Relaxed structures from a DFT study of these cases:
- a C vacancy near the interface of SiO2 on the polar faces of 4H-SiC
- a C vacancy with 4 N in place of 4 Si beside it near the interface of SiO2 on the polar faces of 4H-SiC

They can include metastable forms and reference structures, such as a clean host or a free molecule. Learned potentials proposed many of the starting structures, and made any amorphous part.

A periodic cell (C90H8N4O63Si116, charge +2, net moment 2 μB), relaxed in r2SCAN:
281
Lattice="11.0972 0 0 -0.4268 11.089 0 -0.8096 0.6209 25.9901" pbc="T T T"
C 4.056 4.639 0.521
C 3.164 7.632 0.647
C 4.93 1.636 0.656
C 6.153 6.869 0.721
C 8.272 9.032 0.718
C 10.843 0.118 0.78
C 7.957 1.047 0.753
C 1.877 2.387 0.78
C 10.008 3.057 0.811
C 7.03 3.899 0.799
C 0.968 5.308 0.757
C 9.182 6.075 0.843
C 0.178 8.293 0.835
C 5.301 9.818 0.8
C 2.309 10.566 0.777
Si 3.621 2.902 1.235
Si 2.752 5.859 1.187
Si 5.732 5.138 1.305
Si 4.872 8.089 1.348
Si 7.031 10.325 1.278
Si 1.449 0.665 1.391
Si 6.591 2.181 1.352
Si 0.599 3.583 1.405
Si 8.734 4.324 1.41
Si 7.848 7.328 1.37
Si 1.891 8.824 1.361
Si 9.976 9.506 1.393
Si 4.028 11.046 1.365
Si 9.628 1.37 1.512
Si -0.228 6.59 1.466
C 6.59 2.158 3.248
C 3.615 2.903 3.174
C 5.725 5.122 3.218
C 2.751 5.849 3.162
C 4.874 8.077 3.247
C 7.031 10.315 3.209
C 1.457 0.671 3.281
C 0.614 3.611 3.298
C 8.731 4.363 3.296
C -0.222 6.574 3.33
C 7.87 7.325 3.267
C 1.9 8.81 3.264
C 9.994 9.527 3.29
C 4.029 11.04 3.253
C 9.595 1.392 3.36
Si 3.175 1.182 3.849
Si 5.305 3.397 3.836
Si 2.339 4.129 3.836
Si 6.167 0.433 3.852
Si 0.204 1.896 3.947
Si 8.291 2.637 3.905
Si 10.441 4.845 3.924
Si 7.432 5.599 3.879
Si 4.449 6.347 3.852
Si 1.498 7.077 3.882
Si 9.578 7.809 3.912
Si 6.587 8.58 3.856
Si 3.603 9.314 3.88
Si 0.614 10.032 3.903
Si 8.717 10.755 3.919
C 6.165 0.423 5.749
C 5.309 3.394 5.743
C 3.172 1.176 5.756
C 0.192 1.893 5.845
C 8.283 2.635 5.804
C 2.347 4.123 5.766
C 10.44 4.845 5.823
C 7.436 5.599 5.793
C 4.461 6.351 5.785
C 1.5 7.077 5.799
C 9.581 7.811 5.806
C 6.584 8.579 5.775
C 3.605 9.318 5.792
C 0.618 10.036 5.819
C 8.709 10.76 5.818
Si 1.487 0.673 6.438
Si 9.558 1.399 6.416
Si 6.557 2.141 6.35
Si 3.625 2.88 6.366
Si 0.651 3.623 6.413
Si 8.716 4.358 6.406
Si 5.728 5.105 6.402
Si 2.771 5.834 6.417
Si -0.217 6.582 6.399
Si 7.858 7.338 6.387
Si 4.881 8.089 6.404
Si 1.912 8.812 6.422
Si 10.001 9.538 6.423
Si 6.996 10.295 6.423
Si 4.035 11.055 6.366
C 6.344 2.071 8.249
C 9.517 1.408 8.307
C 3.785 2.721 8.279
C 0.705 3.608 8.309
C 8.702 4.322 8.309
C 5.725 5.096 8.345
C 2.786 5.787 8.334
C -0.212 6.587 8.285
C 7.845 7.349 8.274
C 4.871 8.127 8.321
C 1.945 8.835 8.335
C 9.996 9.552 8.319
C 4.085 11.259 8.275
C 1.49 0.68 8.381
C 6.98 10.313 8.364
N 4.89 1.657 8.606
Si 9.14 6.122 8.85
Si 10.063 3.1 8.876
Si 6.936 3.764 8.899
Si 1.058 5.346 8.94
Si 6.147 6.851 8.92
Si 3.196 7.551 8.947
Si 0.199 8.33 8.925
Si 8.269 9.073 8.931
Si -0.683 11.284 8.935
Si 7.765 0.973 8.962
Si 2.029 2.393 8.984
Si 4.046 4.491 8.983
Si 5.247 9.897 8.98
Si 2.422 10.593 8.975
C 10.082 3.108 10.74
C 9.127 6.147 10.701
C 6.98 3.614 10.821
C 6.123 6.772 10.81
C 0.169 8.332 10.817
C 8.209 9.124 10.828
C -0.62 11.318 10.822
C 7.764 1.126 10.938
C 1.027 5.365 10.852
C 3.179 7.541 10.854
C 2.546 10.525 10.931
C 2.087 2.534 10.953
C 3.919 4.421 10.952
C 5.103 9.887 10.953
Si 8.761 4.363 11.12
Si 1.578 0.722 11.443
Si 5.728 4.98 11.429
Si -0.281 6.586 11.427
Si 7.835 7.32 11.423
Si 9.988 9.586 11.427
Si 9.617 1.468 11.503
N 6.95 2.276 11.543
Si 0.611 3.659 11.502
Si 2.724 5.833 11.503
Si 4.864 8.028 11.515
Si 1.889 8.777 11.457
Si 6.91 10.381 11.499
N 3.325 3.155 11.63
N 3.917 10.621 11.616
C 8.726 4.367 12.839
C 6.645 2.203 13.044
C 3.992 10.929 13.117
C 3.513 2.966 13.157
C 1.442 0.684 13.255
C 5.806 5.101 13.259
C -0.309 6.553 13.325
C 7.876 7.289 13.31
C 1.854 8.793 13.312
C 9.995 9.583 13.287
C 0.536 3.647 13.428
C 2.757 5.875 13.393
C 4.907 8.048 13.438
C 7.008 10.292 13.353
C 9.58 1.476 13.463
Si 5.31 3.409 13.745
Si 6.144 0.457 13.777
Si 3.148 1.149 13.773
Si 7.616 5.458 13.818
Si 8.361 2.909 13.882
Si 10.171 4.822 13.887
Si 4.534 6.289 13.944
Si 1.387 7.083 13.944
Si 9.574 7.838 13.872
Si 0.603 10.055 13.897
Si 0.232 1.897 14.024
Si 2.202 4.221 14.046
Si 6.647 8.539 14.007
Si 3.528 9.182 14.041
Si 8.716 10.802 13.959
C 8.679 4.425 15.167
O 5.951 0.654 15.377
O 3.05 1.047 15.419
O 5.379 3.483 15.393
H 1.222 7.164 15.389
O 4.811 6.08 15.544
O 9.537 7.976 15.493
O 0.718 10.248 15.525
O 6.998 8.589 15.623
O 8.724 10.556 15.579
O 0.523 1.693 15.66
O 1.97 4.447 15.658
O 3.324 8.948 15.653
Si 1.65 0.575 16.18
Si 8.5 9.045 16.162
H 8.642 4.443 16.253
Si 5.173 4.751 16.422
Si 6.171 0.801 17.001
H 10.437 1.746 17.119
Si 2.417 5.085 17.103
O 2.5 6.697 17.053
Si 3.077 8.215 17.118
O 7.439 1.78 17.223
O 3.88 4.438 17.332
O 6.314 5.073 17.505
O 6.007 10.405 17.618
O 4.864 1.492 17.676
O 8.834 9.009 17.708
O 4.538 8.169 17.773
O 1.378 11.504 17.769
O 9.985 1.46 17.922
O 2.043 9.046 18.036
Si 8.586 2.127 18.335
O 1.524 4.576 18.34
O 8.751 3.751 18.447
Si 5.615 9.098 18.526
O 8.983 6.48 18.625
Si 8.44 7.989 18.904
O 6.825 8.098 18.908
Si 1.511 10.309 18.912
Si 4.547 2.208 19.114
Si 5.906 4.995 19.128
O 2.986 2.587 19.276
O 5.482 3.469 19.397
Si 8.727 5.068 19.407
H 4.862 5.949 19.487
O 0.081 10.072 19.615
O 8.118 1.444 19.727
Si 1.884 3.689 19.674
O 4.984 9.62 19.898
O 7.235 5.241 20.011
O 2.566 10.6 20.119
O 4.98 1.156 20.244
O 0.519 2.985 20.184
O 9.09 8.566 20.248
O 9.795 4.86 20.591
Si 4.112 10.751 20.629
Si -0.988 9.705 20.785
O 2.427 4.639 20.895
Si 8.643 1.161 21.235
Si -0.536 3.598 21.272
O 9.233 10.982 21.255
O 9.493 2.472 21.69
O 1.051 6.699 21.766
O -0.21 9.041 22.044
O 7.339 0.925 22.186
Si 1.633 5.242 22.187
O 4.542 10.643 22.185
O 0.377 4.221 22.48
Si 0.199 7.658 22.756
Si 5.62 11.51 23.054
O 9.971 6.824 23.227
O 2.51 5.485 23.529
O 5.195 1.544 23.818
O 1.144 7.941 24.05
O 8.833 4.484 24.131
O 4.138 3.705 24.247
O 9.757 2.046 24.33
O 5.069 6.001 24.329
O 3.936 8.199 24.291
O 6.679 8.245 24.303
O 6.161 10.654 24.304
O 2.606 1.606 24.39
O 2.394 10.137 24.36
O 8.708 10.381 24.35
O -0.007 11.246 24.351
Si 9.596 5.902 24.494
Si 3.674 5.176 24.616
Si 4.076 2.203 24.751
Si 5.316 7.521 24.836
Si 2.439 8.578 24.778
Si 7.314 9.675 24.845
Si 1.492 11.334 24.918
Si 9.624 11.637 24.897
Si 8.794 3.137 25.062
O 7.439 2.152 25.346
O -0.091 5.678 25.317
O 8.561 6.788 25.389
H 0.977 3.02 25.675
H 6.255 4.515 25.694
H -0.652 8.861 25.73
H 4.462 10.445 25.697

A periodic cell (C90H8N4O63Si116, charge +3, net moment 3 μB), relaxed in r2SCAN:
281
Lattice="11.0972 0 0 -0.4268 11.089 0 -0.8096 0.6209 25.9901" pbc="T T T"
C 4.054 4.639 0.52
C 3.164 7.632 0.646
C 4.928 1.636 0.657
C 6.152 6.87 0.721
C 8.271 9.033 0.717
C 10.842 0.118 0.78
C 7.956 1.047 0.752
C 1.876 2.387 0.781
C 10.006 3.056 0.811
C 7.029 3.899 0.8
C 0.967 5.308 0.755
C 9.181 6.075 0.842
C 0.178 8.294 0.835
C 5.3 9.819 0.801
C 2.308 10.566 0.777
Si 3.621 2.903 1.227
Si 2.751 5.86 1.179
Si 6.589 2.181 1.346
Si 5.731 5.139 1.298
Si 4.871 8.088 1.343
Si 7.031 10.325 1.271
Si 1.447 0.665 1.386
Si 0.597 3.584 1.4
Si 8.734 4.325 1.406
Si 7.847 7.328 1.365
Si 1.891 8.824 1.356
Si 9.975 9.506 1.388
Si 4.026 11.047 1.36
Si 9.628 1.37 1.508
Si -0.228 6.591 1.462
C 3.613 2.903 3.177
C 5.724 5.123 3.218
C 2.749 5.85 3.162
C 4.873 8.078 3.248
C 7.03 10.315 3.209
C 1.455 0.672 3.282
C 6.588 2.159 3.251
C 0.613 3.612 3.299
C 8.73 4.363 3.297
C -0.223 6.575 3.33
C 7.869 7.325 3.266
C 1.899 8.81 3.265
C 9.993 9.527 3.289
C 4.027 11.04 3.256
C 9.594 1.393 3.361
Si 6.168 0.432 3.842
Si 3.171 1.183 3.839
Si 5.304 3.4 3.826
Si 2.337 4.13 3.828
Si 4.447 6.348 3.846
Si 0.202 1.897 3.943
Si 8.291 2.638 3.898
Si 10.44 4.846 3.92
Si 7.431 5.601 3.874
Si 1.496 7.077 3.878
Si 9.577 7.809 3.908
Si 6.586 8.58 3.851
Si 3.601 9.313 3.872
Si 0.612 10.031 3.898
Si 8.717 10.755 3.914
C 5.307 3.396 5.748
C 6.164 0.423 5.754
C 3.168 1.176 5.763
C 0.189 1.893 5.845
C 8.281 2.635 5.808
C 2.344 4.124 5.771
C 10.439 4.845 5.823
C 7.435 5.6 5.793
C 4.459 6.353 5.784
C 1.499 7.077 5.799
C 9.58 7.811 5.805
C 6.583 8.579 5.774
C 3.604 9.319 5.797
C 0.615 10.036 5.818
C 8.708 10.759 5.817
Si 6.558 2.143 6.327
Si 3.621 2.884 6.338
Si 4.033 11.053 6.34
Si 1.477 0.67 6.433
Si 9.556 1.396 6.414
Si 0.645 3.623 6.411
Si 8.715 4.361 6.404
Si 5.728 5.113 6.396
Si 2.769 5.839 6.413
Si -0.219 6.583 6.396
Si 7.858 7.339 6.384
Si 4.883 8.088 6.4
Si 1.907 8.811 6.419
Si 9.999 9.536 6.42
Si 6.999 10.29 6.418
C 9.51 1.407 8.308
C 6.331 2.068 8.261
C 3.796 2.707 8.293
C 0.704 3.608 8.309
C 8.698 4.321 8.309
C 5.723 5.103 8.344
C 2.785 5.785 8.333
C -0.213 6.586 8.285
C 7.845 7.349 8.273
C 4.869 8.131 8.32
C 1.945 8.836 8.334
C 9.995 9.551 8.318
C 4.085 11.277 8.29
C 1.482 0.679 8.381
C 6.981 10.31 8.362
N 4.882 1.657 8.513
Si 10.058 3.099 8.879
Si 6.933 3.778 8.902
Si 1.055 5.346 8.941
Si 9.14 6.123 8.851
Si 6.15 6.857 8.921
Si 3.196 7.552 8.948
Si 0.196 8.329 8.926
Si 8.272 9.069 8.933
Si -0.692 11.28 8.937
Si 7.767 0.961 8.965
Si 2.014 2.387 8.98
Si 4.051 4.504 8.978
Si 5.258 9.891 8.979
Si 2.406 10.591 8.973
C 10.083 3.106 10.742
C 9.128 6.147 10.702
C 6.98 3.614 10.818
C 6.123 6.774 10.81
C 0.171 8.333 10.817
C 8.21 9.123 10.828
C -0.621 11.318 10.822
C 7.761 1.125 10.937
C 2.094 2.536 10.949
C 1.027 5.365 10.851
C 3.18 7.539 10.854
C 2.55 10.526 10.927
C 3.917 4.412 10.952
C 5.099 9.89 10.954
Si 8.763 4.364 11.126
Si 1.573 0.72 11.448
Si 5.732 4.983 11.434
Si -0.282 6.588 11.431
Si 7.837 7.319 11.429
Si 9.989 9.585 11.432
Si 9.619 1.467 11.512
N 6.952 2.274 11.546
Si 0.606 3.665 11.505
Si 2.719 5.837 11.506
Si 4.864 8.023 11.52
Si 1.89 8.773 11.46
Si 6.915 10.377 11.506
N 3.323 3.158 11.625
N 3.921 10.62 11.614
C 8.729 4.366 12.844
C 6.649 2.202 13.042
C 3.522 2.961 13.145
C 3.997 10.934 13.107
C 1.442 0.683 13.254
C 5.811 5.102 13.26
C -0.307 6.553 13.327
C 7.878 7.288 13.312
C 1.857 8.795 13.312
C 9.997 9.582 13.288
C 0.54 3.646 13.425
C 2.762 5.875 13.39
C 4.91 8.049 13.438
C 7.011 10.291 13.355
C 9.581 1.475 13.466
Si 5.317 3.41 13.748
Si 6.151 0.456 13.784
Si 3.147 1.146 13.773
Si 7.62 5.459 13.824
Si 8.367 2.911 13.891
Si 10.174 4.822 13.892
Si 1.389 7.084 13.947
Si 9.576 7.838 13.878
Si 0.604 10.054 13.902
Si 0.235 1.896 14.031
Si 2.201 4.226 14.049
Si 4.539 6.288 13.95
Si 6.652 8.538 14.014
Si 3.53 9.175 14.048
Si 8.719 10.8 13.967
C 8.682 4.426 15.173
O 5.95 0.654 15.378
O 3.053 1.045 15.414
O 5.378 3.483 15.391
H 1.228 7.164 15.392
O 4.819 6.079 15.544
O 9.54 7.976 15.496
O 0.721 10.25 15.525
O 7.002 8.588 15.626
O 8.727 10.553 15.583
O 0.533 1.696 15.659
O 1.974 4.445 15.655
O 3.325 8.947 15.653
Si 1.654 0.575 16.188
Si 8.503 9.044 16.173
H 8.647 4.443 16.259
Si 5.175 4.75 16.429
Si 6.173 0.8 17.008
O 2.5 6.696 17.045
H 10.456 1.776 17.149
Si 2.416 5.084 17.108
Si 3.078 8.214 17.126
O 7.443 1.778 17.219
O 3.879 4.436 17.329
O 6.317 5.069 17.508
O 6.007 10.401 17.615
O 4.866 1.494 17.676
O 8.839 9.009 17.715
O 4.541 8.166 17.77
O 1.383 11.504 17.772
O 9.986 1.456 17.926
O 2.041 9.046 18.035
Si 8.586 2.127 18.338
O 1.521 4.572 18.338
O 8.753 3.751 18.441
Si 5.617 9.096 18.53
O 8.985 6.479 18.623
Si 8.442 7.986 18.912
O 6.827 8.095 18.906
Si 1.51 10.307 18.919
Si 4.548 2.207 19.118
Si 5.91 4.994 19.135
O 2.986 2.586 19.273
O 5.482 3.469 19.398
Si 8.731 5.066 19.407
H 4.867 5.951 19.487
O 0.078 10.071 19.614
O 8.113 1.445 19.727
Si 1.882 3.686 19.676
O 4.982 9.617 19.899
O 7.24 5.238 20.013
O 2.565 10.595 20.123
O 4.981 1.152 20.243
O 0.519 2.98 20.186
O 9.09 8.564 20.255
O 9.801 4.859 20.588
Si 4.112 10.747 20.632
Si -0.99 9.706 20.787
O 2.426 4.64 20.892
Si 8.641 1.162 21.235
Si -0.535 3.595 21.273
O 9.232 10.984 21.255
O 9.49 2.473 21.691
O 1.051 6.701 21.765
O -0.208 9.046 22.047
O 7.339 0.924 22.189
Si 1.631 5.242 22.183
O 4.542 10.64 22.188
O 0.376 4.221 22.481
Si 0.198 7.66 22.754
Si 5.62 11.508 23.053
O 9.97 6.826 23.227
O 2.509 5.487 23.527
O 5.195 1.541 23.821
O 8.828 4.487 24.133
O 1.141 7.941 24.052
O 4.14 3.706 24.25
O 9.756 2.047 24.331
O 5.071 6 24.332
O 3.936 8.199 24.291
O 6.682 8.243 24.303
O 6.159 10.654 24.308
O 2.603 1.61 24.393
O 2.397 10.139 24.361
O 8.709 10.38 24.351
O -0.008 11.245 24.352
Si 9.595 5.903 24.49
Si 3.673 5.177 24.608
Si 4.075 2.203 24.746
Si 5.317 7.522 24.831
Si 2.438 8.578 24.772
Si 7.314 9.674 24.84
Si 1.492 11.335 24.913
Si 9.623 11.638 24.892
Si 8.791 3.138 25.058
O 7.436 2.154 25.348
O -0.093 5.673 25.318
O 8.564 6.791 25.391
H 0.976 3.022 25.675
H 6.253 4.515 25.694
H -0.652 8.86 25.729
H 4.459 10.446 25.697

A periodic cell (C90H8N4O63Si116, charge +4), relaxed in r2SCAN:
281
Lattice="11.0972 0 0 -0.4268 11.089 0 -0.8096 0.6209 25.9901" pbc="T T T"
C 4.072 4.636 0.541
C 3.181 7.63 0.645
C 4.942 1.637 0.666
C 6.169 6.867 0.725
C 8.287 9.032 0.716
C 10.86 0.116 0.784
C 7.975 1.047 0.751
C 1.895 2.385 0.789
C 10.024 3.055 0.814
C 7.045 3.898 0.804
C 0.984 5.305 0.752
C 9.201 6.073 0.84
C 0.197 8.291 0.836
C 5.317 9.818 0.807
C 2.326 10.565 0.784
Si 3.637 2.901 1.239
Si 2.768 5.861 1.186
Si 6.604 2.18 1.345
Si 5.748 5.138 1.307
Si 4.887 8.087 1.345
Si 7.047 10.325 1.272
Si 1.464 0.663 1.391
Si 0.614 3.582 1.403
Si 8.752 4.321 1.407
Si 7.863 7.33 1.366
Si 1.91 8.822 1.359
Si 9.993 9.504 1.388
Si 4.042 11.047 1.364
Si 9.647 1.368 1.509
Si -0.208 6.592 1.467
C 3.632 2.898 3.19
C 5.745 5.119 3.227
C 2.77 5.845 3.168
C 7.05 10.31 3.213
C 1.476 0.666 3.289
C 6.608 2.154 3.257
C 0.635 3.607 3.302
C 8.753 4.36 3.3
C -0.201 6.568 3.333
C 7.891 7.321 3.266
C 4.892 8.073 3.252
C 1.919 8.804 3.27
C 10.014 9.521 3.29
C 4.046 11.036 3.266
C 9.614 1.388 3.364
Si 6.187 0.428 3.843
Si 3.189 1.179 3.847
Si 5.323 3.396 3.828
Si 2.357 4.126 3.835
Si 0.223 1.893 3.946
Si 8.312 2.634 3.895
Si 10.464 4.839 3.923
Si 7.454 5.596 3.876
Si 4.466 6.343 3.851
Si 1.519 7.07 3.884
Si 9.6 7.802 3.907
Si 6.606 8.574 3.852
Si 3.619 9.308 3.876
Si 0.632 10.025 3.901
Si 8.739 10.748 3.914
C 6.184 0.418 5.768
C 3.188 1.171 5.779
C 0.211 1.885 5.848
C 8.302 2.63 5.811
C 5.327 3.393 5.763
C 2.368 4.116 5.783
C 10.469 4.832 5.828
C 7.462 5.593 5.792
C 4.481 6.347 5.79
C 1.526 7.063 5.808
C 9.608 7.797 5.802
C 6.605 8.57 5.775
C 3.623 9.312 5.804
C 0.638 10.025 5.821
C 8.731 10.75 5.816
Si 6.581 2.141 6.311
Si 3.64 2.878 6.349
Si 4.05 11.045 6.346
Si 1.492 0.659 6.438
Si 9.579 1.387 6.408
Si 0.673 3.608 6.423
Si 8.745 4.356 6.401
Si 5.756 5.115 6.396
Si 2.798 5.827 6.429
Si -0.191 6.569 6.4
Si 7.887 7.332 6.378
Si 4.902 8.083 6.403
Si 1.928 8.798 6.426
Si 10.021 9.521 6.414
Si 7.024 10.279 6.416
C 9.526 1.4 8.298
C 6.325 2.056 8.281
C 3.83 2.693 8.336
C 0.74 3.582 8.334
C 8.734 4.311 8.304
C 5.76 5.108 8.341
C -0.18 6.563 8.291
C 7.879 7.341 8.262
C 4.886 8.128 8.319
C 1.964 8.815 8.339
C 10.013 9.527 8.307
C 4.106 11.275 8.311
C 1.49 0.659 8.382
C 2.822 5.762 8.361
C 7.002 10.299 8.354
N 4.916 1.649 8.509
Si 9.169 6.115 8.85
Si 10.087 3.082 8.88
Si 6.971 3.788 8.879
Si 6.184 6.876 8.902
Si 0.214 8.307 8.928
Si 8.291 9.06 8.926
Si -0.694 11.253 8.918
Si 7.789 0.945 8.95
Si 2.039 2.343 9.012
Si 4.11 4.497 9.01
Si 1.089 5.323 8.956
Si 3.218 7.536 8.963
Si 5.279 9.885 8.989
Si 2.407 10.573 8.983
C 9.151 6.14 10.705
C 10.112 3.086 10.751
C 7.028 3.631 10.79
C 6.186 6.858 10.781
C 0.17 8.3 10.822
C 8.212 9.124 10.821
C -0.696 11.253 10.794
C 7.764 1.13 10.913
C 1.061 5.322 10.877
C 3.191 7.51 10.878
C 5.097 9.873 10.939
C 2.498 10.473 10.91
C 2.022 2.351 11.015
C 4.101 4.55 11.004
Si 8.794 4.352 11.107
Si 1.449 0.584 11.4
Si 5.865 5.132 11.371
Si -0.262 6.562 11.435
Si 7.87 7.349 11.419
Si 1.895 8.759 11.442
Si 9.964 9.545 11.424
Si 9.596 1.444 11.484
N 6.939 2.274 11.488
Si 0.635 3.617 11.509
Si 2.749 5.813 11.527
Si 4.876 8.054 11.51
Si 6.894 10.383 11.483
N 3.921 10.704 11.566
C 3.122 2.479 12.029
N 4.037 3.407 12.021
C 8.7 4.364 12.829
C 6.615 2.204 12.976
C 3.967 10.908 13.106
C 1.336 0.616 13.213
C 5.852 5.182 13.211
C 7.875 7.303 13.31
C 1.846 8.799 13.298
C 9.963 9.559 13.286
C 6.97 10.308 13.341
C 9.537 1.468 13.444
C 0.496 3.613 13.444
C -0.314 6.537 13.353
C 4.896 8.051 13.44
Si 5.343 3.483 13.452
C 2.745 5.849 13.455
Si 3.057 1.045 13.608
Si 6.096 0.476 13.78
Si 7.615 5.487 13.819
Si 8.317 2.9 13.867
Si 10.097 4.82 13.908
Si 9.553 7.837 13.89
Si 0.559 10.026 13.903
Si 8.679 10.794 13.95
Si 0.178 1.847 14.024
Si 4.547 6.309 13.954
Si 1.353 7.162 13.974
Si 6.635 8.556 14.009
Si 3.525 9.204 14.033
Si 1.775 4.559 14.277
O 4.898 3.416 15.028
C 8.634 4.422 15.167
O 2.993 1.148 15.264
O 5.96 0.694 15.379
H 1.216 7.253 15.421
O 4.785 6.027 15.533
O 9.525 7.977 15.507
O 0.738 10.254 15.518
O 0.489 1.687 15.644
O 6.991 8.606 15.621
O 3.313 8.973 15.641
O 8.717 10.564 15.567
O 1.481 4.698 15.834
Si 1.66 0.604 16.137
Si 8.492 9.061 16.171
H 8.596 4.434 16.251
Si 4.946 4.569 16.251
Si 6.161 0.848 17.011
H 10.433 1.71 17.117
O 3.621 4.315 17.119
O 2.515 6.761 17.098
Si 3.088 8.284 17.131
O 7.438 1.816 17.22
Si 2.266 5.188 17.227
O 6.164 4.668 17.287
O 4.841 1.583 17.633
O 5.985 10.464 17.649
O 1.851 0.457 17.719
O 4.556 8.23 17.749
O 8.839 9.044 17.709
O 9.979 1.425 17.917
O 2.039 9.099 18.029
Si 8.603 2.143 18.325
O 8.818 3.769 18.381
O 1.499 4.704 18.53
Si 5.62 9.139 18.546
O 8.992 6.513 18.609
Si 5.834 4.929 18.921
Si 8.448 8.021 18.908
O 6.834 8.139 18.902
Si 1.502 10.364 18.899
Si 4.456 2.212 19.106
H 4.862 6.009 19.061
O 2.879 2.554 19.274
Si 8.706 5.08 19.347
O 5.27 3.535 19.453
O 0.064 10.139 19.582
O 8.118 1.508 19.73
Si 1.844 3.683 19.778
O 7.156 5.223 19.782
O 4.963 9.615 19.921
O 2.546 10.632 20.115
O 4.968 1.15 20.185
O 0.446 3.021 20.239
O 9.104 8.596 20.245
O 9.677 4.874 20.613
Si 4.092 10.762 20.628
Si -0.982 9.747 20.772
O 2.433 4.562 21.021
Si 8.625 1.186 21.24
O 9.23 11.017 21.246
Si -0.617 3.643 21.316
O 9.437 2.5 21.745
O 1.069 6.703 21.778
O -0.183 9.068 22.013
O 7.316 0.917 22.172
Si 1.604 5.242 22.249
O 4.505 10.681 22.187
O 0.295 4.278 22.519
Si 0.211 7.688 22.742
Si 5.61 11.511 23.055
O 9.981 6.859 23.23
O 2.465 5.489 23.602
O 5.21 1.545 23.847
O 1.149 7.977 24.043
O 8.843 4.497 24.139
O 9.783 2.053 24.343
O 4.139 3.71 24.255
O 5.066 5.999 24.339
O 3.953 8.207 24.291
O 6.699 8.233 24.31
O 6.159 10.638 24.293
O 2.606 1.619 24.403
O 2.429 10.152 24.374
O 8.714 10.39 24.35
O 0.007 11.234 24.359
Si 9.613 5.916 24.482
Si 3.673 5.177 24.632
Si 4.079 2.209 24.753
Si 5.328 7.52 24.832
Si 2.455 8.586 24.769
Si 7.323 9.674 24.834
Si 1.506 11.337 24.918
Si 9.639 11.638 24.894
Si 8.812 3.144 25.059
O -0.078 5.691 25.319
O 7.458 2.153 25.351
O 8.586 6.798 25.397
H 0.997 3.023 25.683
H 6.267 4.517 25.698
H -0.629 8.855 25.73
H 4.473 10.448 25.702
